Relaxed structures: P4/mbm Mo3B2(100) on Fm-3m MnO(100)

1 cell of Mo3B2(100) on 1 of MnO(100), with [001] along [011]; the film is strained by +2.5% and +0.0% in the plane and −0.6% along its normal. The learned potential PET-MAD placed the film on the substrate, for up to three pairs of terminations. DFT then relaxed up to 6 Å on each side of the interface, with the rest of the substrate held and the rest of the film rigid, and the same atoms of each slab alone.

The interface (8 B, 18 Mn, 12 Mo and 18 O atoms), relaxed in r2SCAN+rVV10:
56
Lattice="3.1412 0 0 0 6.158 0 0 0 44.8" pbc="T T F"
O 1.571 1.037 7.189
Mn 0 2.577 7.189
O 1.571 4.116 7.189
Mn 0 5.656 7.189
Mn 1.571 1.1 9.387
O 0 2.639 9.387
Mn 1.571 4.179 9.387
O 0 5.718 9.387
O 1.571 1.163 11.586
Mn 0 2.702 11.586
O 1.571 4.242 11.586
Mn 0 5.781 11.586
Mn 1.571 1.226 13.784
O 0 2.765 13.784
Mn 1.571 4.304 13.784
O 0 5.844 13.784
O 1.571 1.288 15.983
Mn 0 2.828 15.983
O 1.571 4.367 15.983
Mn 0 5.907 15.983
Mn 1.571 1.351 18.181
O 0 2.891 18.181
Mn 1.571 4.43 18.181
O 0 5.97 18.181
O 1.571 1.412 20.372
Mn 0 2.941 20.396
O 1.57 4.495 20.381
Mn 0 6.047 20.386
Mn 1.571 4.603 22.525
Mn 1.57 1.476 22.604
O 0 2.998 22.592
O 0 6.13 22.603
O 1.57 4.611 24.6
O 1.572 1.563 24.773
Mn 0 3.218 24.785
Mn 0 6.025 24.955
Mo 1.571 1.609 26.827
B 0.001 6.149 27.236
Mo 0.001 3.738 27.674
B 0.001 1.358 28.447
Mo 1.571 5.702 28.843
Mo 1.571 2.709 29.655
B 0.001 4.423 30.061
Mo 0.001 0.675 30.743
B 0.001 3.051 31.381
Mo 1.571 4.83 31.797
Mo 1.571 1.741 32.682
B 0.001 6.151 33.047
Mo 0.001 3.754 33.68
B 3.141 1.357 34.39
Mo 1.572 5.806 34.781
Mo 1.57 2.645 35.625
B 0.001 4.467 35.938
Mo 0.002 0.684 36.755
B 3.14 3.182 37.193
Mo 1.571 4.724 37.508

The slab of Fm-3m MnO(100) alone (18 Mn and 18 O atoms), relaxed in r2SCAN+rVV10:
36
Lattice="3.1412 0 0 0 6.158 0 0 0 30.72" pbc="T T F"
O 1.571 1.037 6.566
Mn 0 2.577 6.566
O 1.571 4.116 6.566
Mn 0 5.656 6.566
Mn 1.571 1.1 8.765
O 0 2.639 8.765
Mn 1.571 4.179 8.765
O 0 5.718 8.765
O 1.571 1.163 10.963
Mn 0 2.702 10.963
O 1.571 4.242 10.963
Mn 0 5.781 10.963
Mn 1.571 1.226 13.162
O 0 2.765 13.162
Mn 1.571 4.304 13.162
O 0 5.844 13.162
O 1.571 1.288 15.36
Mn 0 2.828 15.36
O 1.571 4.367 15.36
Mn 0 5.907 15.36
Mn 1.571 1.351 17.558
O 0 2.891 17.558
Mn 1.571 4.43 17.558
O 0 5.97 17.558
O 1.571 1.416 19.76
Mn 0 2.954 19.761
O 1.571 4.495 19.76
Mn 0 6.033 19.761
Mn 1.571 1.477 21.969
O 0 3.017 21.963
Mn 1.571 4.556 21.969
O 0 6.096 21.963
Mn 0 0.008 24.134
O 1.571 1.531 24.142
Mn 0 3.087 24.134
O 1.571 4.61 24.142

The strained slab of P4/mbm Mo3B2(100) alone (8 B and 12 Mo atoms), relaxed in r2SCAN+rVV10:
20
Lattice="3.1412 0 0 0 6.158 0 0 0 24" pbc="T T F"
Mo 1.572 1.685 6.732
B 0.001 0.103 7.045
Mo 0.002 3.823 7.442
B 0.001 1.403 8.288
Mo 1.572 5.699 8.637
Mo 1.572 2.743 9.431
B 0.001 4.449 9.842
Mo 0.001 0.696 10.523
B 0.001 3.072 11.164
Mo 1.572 4.834 11.576
Mo 1.572 1.751 12.462
B 0.002 0.003 12.827
Mo 0.001 3.764 13.46
B 0 1.367 14.17
Mo 1.572 5.816 14.56
Mo 1.57 2.655 15.405
B 0.001 4.477 15.718
Mo 0.002 0.694 16.534
B 3.14 3.192 16.972
Mo 1.572 4.734 17.288

The interface (8 B, 18 Mn, 12 Mo and 18 O atoms), relaxed in r2SCAN+rVV10:
56
Lattice="3.1412 0 0 0 6.158 0 0 0 44.8" pbc="T T F"
O 1.571 1.037 7.036
Mn 0 2.577 7.036
O 1.571 4.116 7.036
Mn 0 5.656 7.036
Mn 1.571 1.1 9.235
O 0 2.639 9.235
Mn 1.571 4.179 9.235
O 0 5.718 9.235
O 1.571 1.163 11.433
Mn 0 2.702 11.433
O 1.571 4.242 11.433
Mn 0 5.781 11.433
Mn 1.571 1.226 13.631
O 0 2.765 13.631
Mn 1.571 4.304 13.631
O 0 5.844 13.631
O 1.571 1.288 15.83
Mn 0 2.828 15.83
O 1.571 4.367 15.83
Mn 0 5.907 15.83
Mn 1.571 1.351 18.028
O 0 2.891 18.028
Mn 1.571 4.43 18.028
O 0 5.97 18.028
O 1.571 1.405 20.243
O 1.571 4.443 20.214
Mn 0.001 5.997 20.199
Mn 0.001 2.934 20.262
O 0.001 6.001 22.309
Mn 1.572 1.308 22.42
O 0.003 2.982 22.481
Mn 1.572 4.595 22.471
O 1.568 1.387 24.525
Mn 0.005 2.936 24.511
O 1.578 4.333 24.648
Mn 0.003 0.534 25.632
Mo 1.577 4.364 26.572
B 1.576 0.479 27.344
Mo 0.006 2.372 27.739
Mo 0.006 5.36 28.563
B 1.577 3.624 28.925
Mo 1.577 1.224 29.581
B 1.577 4.982 30.288
Mo 0.006 3.243 30.637
Mo 0.006 0.171 31.533
B 1.577 1.907 31.907
Mo 1.577 4.3 32.589
B 1.576 0.524 33.26
Mo 0.007 2.313 33.594
Mo 0.007 5.319 34.507
B 1.577 3.589 34.972
Mo 1.573 1.199 35.52
B 1.576 4.982 36.274
Mo 0.006 3.233 36.666
Mo 0.005 0.254 37.352
B 1.575 1.84 37.658

The strained slab of P4/mbm Mo3B2(100) alone (8 B and 12 Mo atoms), relaxed in r2SCAN+rVV10:
20
Lattice="3.1412 0 0 0 6.158 0 0 0 24" pbc="T T F"
Mo 1.581 4.331 6.508
B 1.581 0.393 7.216
Mo 0.011 2.233 7.525
Mo 0.01 5.278 8.355
B 1.581 3.517 8.705
Mo 1.581 1.147 9.407
B 1.581 4.919 10.11
Mo 0.01 3.184 10.437
Mo 0.01 0.106 11.357
B 1.581 1.852 11.724
Mo 1.581 4.237 12.401
B 1.58 0.462 13.072
Mo 0.011 2.251 13.406
Mo 0.011 5.257 14.319
B 1.581 3.527 14.785
Mo 1.577 1.137 15.333
B 1.58 4.92 16.086
Mo 0.01 3.17 16.478
Mo 0.009 0.192 17.164
B 1.579 1.778 17.47

The interface (8 B, 18 Mn, 12 Mo and 18 O atoms), relaxed in r2SCAN+rVV10:
56
Lattice="3.1412 0 0 0 6.158 0 0 0 44.8" pbc="T T F"
O 1.571 1.037 7.122
Mn 0 2.577 7.122
O 1.571 4.116 7.122
Mn 0 5.656 7.122
Mn 1.571 1.1 9.32
O 0 2.639 9.32
Mn 1.571 4.179 9.32
O 0 5.718 9.32
O 1.571 1.163 11.518
Mn 0 2.702 11.518
O 1.571 4.242 11.518
Mn 0 5.781 11.518
Mn 1.571 1.226 13.717
O 0 2.765 13.717
Mn 1.571 4.304 13.717
O 0 5.844 13.717
O 1.571 1.288 15.915
Mn 0 2.828 15.915
O 1.571 4.367 15.915
Mn 0 5.907 15.915
Mn 1.571 1.351 18.114
O 0 2.891 18.114
Mn 1.571 4.43 18.114
O 0 5.97 18.114
O 1.572 1.418 20.309
Mn 0.001 2.942 20.335
O 1.572 4.484 20.323
Mn 0.001 6.045 20.307
Mn 1.573 1.434 22.54
O 0.003 2.99 22.532
Mn 1.573 4.621 22.479
O 0.003 6.099 22.478
O 1.574 4.633 24.537
Mn 0.003 3.17 24.648
O 1.576 1.437 24.72
Mn 0.004 6.048 25.025
B 0.005 3.172 26.794
Mo 1.576 1.523 26.865
Mo 1.576 4.586 27.657
B 0.005 0.187 28.01
Mo 0.006 2.526 28.842
B 0.006 4.931 29.367
Mo 1.576 0.487 29.789
Mo 1.576 3.616 30.737
B 0.006 1.828 31.079
Mo 0.005 5.61 31.756
B 0.005 3.221 32.432
Mo 1.577 1.465 32.773
Mo 1.574 4.558 33.709
B 0.004 0.137 34.031
Mo 0.004 2.518 34.727
B 0.003 4.844 35.462
Mo 1.574 0.451 35.787
Mo 1.579 3.524 36.61
B 0.001 1.748 36.938
Mo 3.14 5.731 37.619

The strained slab of P4/mbm Mo3B2(100) alone (8 B and 12 Mo atoms), relaxed in r2SCAN+rVV10:
20
Lattice="3.1412 0 0 0 6.158 0 0 0 24" pbc="T T F"
B 0.004 3.152 6.498
Mo 1.575 1.561 6.845
Mo 1.575 4.512 7.534
B 0.004 0.107 7.871
Mo 0.004 2.49 8.658
B 0.004 4.905 9.215
Mo 1.575 0.459 9.675
Mo 1.575 3.615 10.58
B 0.005 1.815 10.925
Mo 0.004 5.588 11.606
B 0.004 3.2 12.283
Mo 1.576 1.444 12.623
Mo 1.573 4.537 13.559
B 0.003 0.115 13.881
Mo 0.003 2.496 14.578
B 0.002 4.823 15.312
Mo 1.573 0.43 15.638
Mo 1.578 3.502 16.46
B 0 1.726 16.788
Mo 3.139 5.71 17.469
